Relaxed structures: F-43m ScPdSb(110) on Pnma LaScO3(100)

3 cells of ScPdSb(110) on 2 of LaScO3(100), with [1-1-2] along [010]; the film is strained by +4.3% and +3.5% in the plane and −2.8% along its normal. The learned potential PET-MAD placed the film on the substrate, for up to three pairs of terminations. DFT then relaxed up to 6 Å on each side of the interface, with the rest of the substrate held and the rest of the film rigid, and the same atoms of each slab alone.

The interface (28 La, 84 O, 30 Pd, 30 Sb and 58 Sc atoms), relaxed in r2SCAN+rVV10:
230
Lattice="0 8.0829 0 -11.3448 0 0 0 0 53.76" pbc="T T F"
O -7.626 0.116 6.558
O -1.954 0.116 6.558
O -7.626 3.926 6.555
O -1.954 3.926 6.555
O -10.838 2.023 7.188
O -5.166 2.023 7.188
La -8.394 6.065 7.274
La -2.721 6.065 7.274
Sc -5.84 0.099 7.495
Sc -0.168 0.099 7.495
Sc -5.842 3.946 7.494
Sc -0.17 3.946 7.494
La -8.54 2.026 7.586
La -2.867 2.026 7.586
O -6.074 6.064 7.573
O -0.401 6.064 7.573
O -9.709 4.442 8.591
O -4.037 4.442 8.591
O -9.71 7.681 8.591
O -4.037 7.681 8.591
O -6.786 0.4 9.209
O -1.114 0.4 9.209
O -6.789 3.637 9.207
O -1.117 3.637 9.207
La -11.245 6.063 10.035
La -5.573 6.063 10.035
O -9.069 2.022 10.108
O -3.396 2.022 10.108
Sc -8.537 0.011 10.297
Sc -2.865 0.011 10.297
Sc -8.537 4.032 10.298
Sc -2.865 4.032 10.298
O -7.968 6.063 10.429
O -2.295 6.063 10.429
La -5.725 2.022 10.609
La -0.053 2.022 10.609
O -10.188 4.469 11.495
O -4.516 4.469 11.495
O -10.188 7.655 11.495
O -4.516 7.655 11.495
O -7.352 0.427 12.027
O -1.679 0.427 12.027
O -7.352 3.614 12.027
O -1.679 3.614 12.027
O -10.781 2.021 13.02
O -5.108 2.021 13.02
La -8.571 6.062 12.954
La -2.898 6.062 12.954
Sc -5.672 0 13.207
Sc 0 0 13.207
Sc -5.672 4.041 13.207
Sc 0 4.041 13.207
O -6.236 6.062 13.395
O -0.564 6.062 13.395
La -8.446 2.021 13.461
La -2.774 2.021 13.461
O -9.665 4.469 14.388
O -3.993 4.469 14.388
O -9.665 7.655 14.388
O -3.993 7.655 14.388
O -6.829 0.427 14.92
O -1.157 0.427 14.92
O -6.829 3.614 14.92
O -1.157 3.614 14.92
La -11.283 6.062 15.847
La -5.61 6.062 15.847
O -9.073 2.021 15.913
O -3.4 2.021 15.913
Sc -8.509 0 16.101
Sc -2.836 0 16.101
Sc -8.509 4.041 16.101
Sc -2.836 4.041 16.101
O -7.944 6.062 16.288
O -2.272 6.062 16.288
La -5.735 2.021 16.354
La -0.062 2.021 16.354
O -10.188 4.469 17.281
O -4.516 4.469 17.281
O -10.188 7.655 17.281
O -4.516 7.655 17.281
O -7.352 0.427 17.813
O -1.679 0.427 17.813
O -7.352 3.614 17.813
O -1.679 3.614 17.813
La -8.571 6.062 18.74
La -2.898 6.062 18.74
O -10.781 2.021 18.806
O -5.108 2.021 18.806
Sc -5.672 0 18.994
Sc 0 0 18.994
Sc -5.672 4.041 18.994
Sc 0 4.041 18.994
La -8.446 2.021 19.247
La -2.774 2.021 19.247
O -6.236 6.062 19.181
O -0.564 6.062 19.181
O -9.665 4.469 20.174
O -3.993 4.469 20.174
O -9.665 7.655 20.174
O -3.993 7.655 20.174
O -1.21 0.411 20.628
O -6.783 0.406 20.706
O -6.775 3.666 20.729
O -1.181 3.658 20.721
O -8.927 2.016 21.653
O -3.443 2.029 21.662
La -5.592 6 21.662
La -0.007 6.07 21.693
Sc -8.489 8.063 21.831
Sc -2.819 0.054 21.88
Sc -2.845 3.998 21.899
Sc -8.484 4.053 21.884
La -11.318 2.002 22.037
O -7.896 6.06 22.003
La -5.811 2.016 22.148
O -2.492 6.073 22.15
O -10.193 7.721 22.883
O -4.603 4.153 23.028
O -10.181 4.406 22.973
O -1.519 0.629 23.316
O -4.254 0.022 23.53
O -7.271 0.41 23.618
O -7.321 3.543 23.604
O -1.752 3.671 23.729
O -10.812 2.084 24.376
O -0.426 6.036 24.441
O -6.083 6.051 24.454
La -8.572 6.207 24.465
La -2.734 6.035 24.592
Sc -11.338 0.004 24.684
Sc -11.227 4.088 24.69
Sc -5.664 4.132 24.702
La -2.843 1.878 24.862
Sc -5.727 7.972 24.91
La -8.578 1.93 25.032
O -5.644 2.057 25.438
O -9.576 7.913 25.491
O -3.896 4.189 25.78
O -9.429 4.427 25.777
O -1.745 8.015 25.807
Sc -5.575 1.935 27.453
Sb -7.354 7.54 27.56
Pd -4.51 7.569 27.625
Sb -11.25 2.242 27.678
Sc -9.44 4.636 27.726
Sb -3.561 5.05 27.713
Sc -1.843 7.633 27.695
Pd -0.895 4.871 27.77
Pd -8.351 2.086 27.945
Pd -4.566 3.54 29.68
Sc -9.386 0.746 29.84
Sb -3.651 0.892 29.792
Sc -1.761 3.459 29.798
Sb -7.316 3.65 29.781
Pd -8.383 6.226 29.8
Sc -5.577 6.244 29.768
Sb -11.174 6.308 29.752
Pd -0.835 0.848 29.893
Pd -8.35 2.212 31.933
Sc -5.529 2.186 31.9
Sc -9.324 4.877 31.931
Sb -3.624 4.93 31.901
Pd -0.805 4.897 31.936
Sb -7.394 7.645 31.941
Sb -11.153 2.269 31.97
Pd -4.605 7.583 31.959
Sc -1.786 7.554 31.953
Sc -9.321 0.842 34.093
Sb -3.612 0.897 34.093
Pd -0.8 0.856 34.094
Sc -1.758 3.536 34.093
Sb -7.394 3.591 34.093
Pd -4.582 3.55 34.094
Pd -8.364 6.245 34.094
Sc -5.539 6.23 34.093
Sb -11.175 6.286 34.093
Sb -11.175 2.244 36.268
Pd -8.364 2.203 36.27
Sc -5.539 2.189 36.268
Sc -9.321 4.883 36.268
Sb -3.612 4.938 36.268
Pd -0.8 4.898 36.27
Sb -7.394 7.633 36.268
Pd -4.582 7.592 36.27
Sc -1.758 7.577 36.268
Sc -9.321 0.842 38.443
Sb -3.612 0.897 38.443
Pd -0.8 0.856 38.445
Sc -1.758 3.536 38.443
Sb -7.394 3.591 38.443
Pd -4.582 3.55 38.445
Pd -8.364 6.245 38.445
Sc -5.539 6.23 38.443
Sb -11.175 6.286 38.443
Sb -11.175 2.244 40.618
Pd -8.364 2.203 40.62
Sc -5.539 2.189 40.619
Sc -9.321 4.883 40.619
Sb -3.612 4.938 40.618
Pd -0.8 4.898 40.62
Sb -7.394 7.633 40.618
Pd -4.582 7.592 40.62
Sc -1.758 7.577 40.619
Sc -9.321 0.842 42.794
Sb -3.612 0.897 42.794
Pd -0.8 0.856 42.795
Sc -1.758 3.536 42.794
Sb -7.394 3.591 42.794
Pd -4.582 3.55 42.795
Pd -8.364 6.245 42.795
Sc -5.539 6.23 42.794
Sb -11.175 6.286 42.794
Pd -8.366 2.199 44.945
Pd -0.803 4.894 44.945
Pd -4.585 7.588 44.945
Sc -5.546 2.173 44.998
Sb -11.168 2.256 44.965
Sc -9.328 4.867 44.998
Sb -3.605 4.95 44.965
Sb -7.386 7.644 44.965
Sc -1.764 7.561 44.998
Sc -9.387 0.742 46.949
Sc -1.824 3.436 46.949
Sc -5.605 6.13 46.949
Pd -0.831 0.811 46.996
Pd -4.612 3.506 46.996
Pd -8.394 6.2 46.996
Sb -3.621 0.884 47.237
Sb -7.403 3.578 47.237
Sb -11.184 6.273 47.237

The strained slab of F-43m ScPdSb(110) alone (30 Pd, 30 Sb and 30 Sc atoms), relaxed in r2SCAN+rVV10:
90
Lattice="0 8.0829 0 -11.3448 0 0 0 0 33.6" pbc="T T F"
Sb -11.194 2.193 6.959
Sb -3.631 4.887 6.959
Sb -7.412 7.581 6.959
Sc -5.596 2.078 7.212
Pd -8.359 2.184 7.229
Sc -9.377 4.772 7.212
Pd -0.795 4.879 7.229
Sc -1.814 7.467 7.212
Pd -4.577 7.573 7.229
Sc -9.316 0.809 9.178
Pd -0.815 0.806 9.243
Sb -3.58 0.911 9.219
Pd -4.596 3.501 9.243
Sc -1.752 3.504 9.178
Sb -7.362 3.606 9.219
Pd -8.378 6.195 9.243
Sc -5.534 6.198 9.178
Sb -11.144 6.3 9.219
Sb -11.157 2.242 11.367
Pd -8.346 2.201 11.373
Sc -5.537 2.157 11.386
Sc -9.319 4.851 11.386
Sb -3.593 4.936 11.367
Pd -0.783 4.896 11.373
Sc -1.756 7.545 11.386
Sb -7.375 7.631 11.367
Pd -4.564 7.59 11.373
Sc -9.304 0.837 13.53
Sb -3.595 0.892 13.53
Pd -0.784 0.851 13.532
Pd -4.565 3.546 13.532
Sc -1.741 3.531 13.53
Sb -7.377 3.586 13.53
Pd -8.347 6.24 13.532
Sc -5.523 6.225 13.53
Sb -11.159 6.281 13.53
Sb -11.159 2.239 15.705
Pd -8.347 2.198 15.707
Sc -5.523 2.184 15.706
Sc -9.304 4.878 15.706
Sb -3.595 4.934 15.705
Pd -0.784 4.893 15.707
Sb -7.377 7.628 15.705
Pd -4.565 7.587 15.707
Sc -1.741 7.572 15.706
Sc -9.304 0.837 17.881
Sb -3.595 0.892 17.881
Pd -0.784 0.851 17.882
Pd -4.565 3.546 17.882
Sc -1.741 3.531 17.881
Sb -7.377 3.586 17.881
Pd -8.347 6.24 17.882
Sc -5.523 6.225 17.881
Sb -11.159 6.281 17.881
Sb -11.159 2.239 20.056
Pd -8.347 2.198 20.058
Sc -5.523 2.184 20.056
Sc -9.304 4.878 20.056
Sb -3.595 4.934 20.056
Pd -0.784 4.893 20.058
Sb -7.377 7.628 20.056
Pd -4.565 7.587 20.058
Sc -1.741 7.572 20.056
Sc -9.304 0.837 22.231
Sb -3.595 0.892 22.231
Pd -0.784 0.851 22.233
Pd -4.565 3.546 22.233
Sc -1.741 3.531 22.231
Sb -7.377 3.586 22.231
Pd -8.347 6.24 22.233
Sc -5.523 6.225 22.231
Sb -11.159 6.281 22.231
Pd -8.349 2.194 24.382
Sc -5.529 2.168 24.435
Sb -11.151 2.251 24.403
Sc -9.311 4.862 24.435
Sb -3.588 4.945 24.403
Pd -0.786 4.889 24.382
Sb -7.369 7.64 24.403
Pd -4.568 7.583 24.382
Sc -1.747 7.556 24.435
Sc -9.37 0.737 26.386
Pd -0.814 0.806 26.434
Sc -1.807 3.431 26.386
Pd -4.596 3.501 26.434
Sc -5.589 6.125 26.386
Pd -8.377 6.195 26.434
Sb -3.604 0.879 26.674
Sb -7.386 3.574 26.674
Sb -11.168 6.268 26.674
